Relaxed crystal structures

NdAuIn (P-62m), relaxed in r2SCAN:
{"group": "P-62m", "cell": {"a": 7.803, "c": 4.15}, "sites": [["Nd", "3f", 0.4094, 0, 0], ["Au", "1a", 0, 0, 0], ["Au", "2d", "1/3", "2/3", 0.5], ["In", "3g", 0.7478, 0, 0.5]]}

ScAuIn (P-62c), relaxed in r2SCAN:
{"group": "P-62c", "cell": {"a": 7.636, "c": 7.262}, "sites": [["Sc", "6h", 0.0166, 0.4038, 0.25], ["Au", "2b", 0, 0, 0.25], ["Au", "4f", "1/3", "2/3", 0.5339], ["In", "6g", 0.7247, 0, 0]]}

NdAuIn (P-62m), relaxed in PBEsol:
{"group": "P-62m", "cell": {"a": 7.724, "c": 4.107}, "sites": [["Nd", "3f", 0.4095, 0, 0], ["Au", "1a", 0, 0, 0], ["Au", "2d", "1/3", "2/3", 0.5], ["In", "3g", 0.7464, 0, 0.5]]}

PrAgGa (Imm2), relaxed in r2SCAN:
{"group": "Imm2", "cell": {"a": 4.67, "b": 7.369, "c": 7.97}, "sites": [["Pr", "2a", 0, 0, 0], ["Pr", "2b", 0, 0.5, 0.0615], ["Ag", "4d", 0, 0.2157, 0.3664], ["Ga", "4d", 0, 0.3085, 0.6985]]}

LuCuIn (P-62m), relaxed in r2SCAN:
{"group": "P-62m", "cell": {"a": 7.372, "c": 3.789}, "sites": [["Lu", "3f", 0.4086, 0, 0], ["Cu", "1a", 0, 0, 0], ["Cu", "2d", "1/3", "2/3", 0.5], ["In", "3g", 0.7415, 0, 0.5]]}

PrAgAl (Imm2), relaxed in r2SCAN:
{"group": "Imm2", "cell": {"a": 4.707, "b": 7.503, "c": 7.974}, "sites": [["Pr", "2a", 0, 0, 0], ["Pr", "2b", 0, 0.5, 0.0745], ["Ag", "4d", 0, 0.2117, 0.3721], ["Al", "4d", 0, 0.3113, 0.7035]]}

PrAgAl (Pnma), relaxed in r2SCAN:
{"group": "Pnma", "cell": {"a": 7.699, "b": 4.725, "c": 7.664}, "sites": [["Pr", "4c", -0.0119, 0.25, 0.6952], ["Ag", "4c", 0.1853, 0.25, 0.084], ["Al", "4c", 0.8143, 0.25, 0.0897]]}

TmCuGa (Imm2), relaxed in r2SCAN:
{"group": "Imm2", "cell": {"a": 4.287, "b": 20.535, "c": 7.358}, "sites": [["Tm", "2a", 0, 0, 0], ["Tm", "2b", 0, 0.5, 0.0668], ["Tm", "4d", 0, 0.1652, 0.0664], ["Tm", "4d", 0, 0.3319, 0.0015], ["Cu", "4d", 0, 0.0729, 0.3675], ["Cu", "4d", 0, 0.2343, 0.7021], ["Cu", "4d", 0, 0.3992, 0.3664], ["Ga", "4d", 0, 0.0967, 0.6983], ["Ga", "4d", 0, 0.2645, 0.3706], ["Ga", "4d", 0, 0.4328, 0.6985]]}

TmCuGa (Pnma), relaxed in r2SCAN:
{"group": "Pnma", "cell": {"a": 6.858, "b": 4.281, "c": 7.345}, "sites": [["Tm", "4c", -0.0058, 0.25, 0.7149], ["Cu", "4c", 0.204, 0.25, 0.0831], ["Ga", "4c", 0.7983, 0.25, 0.086]]}
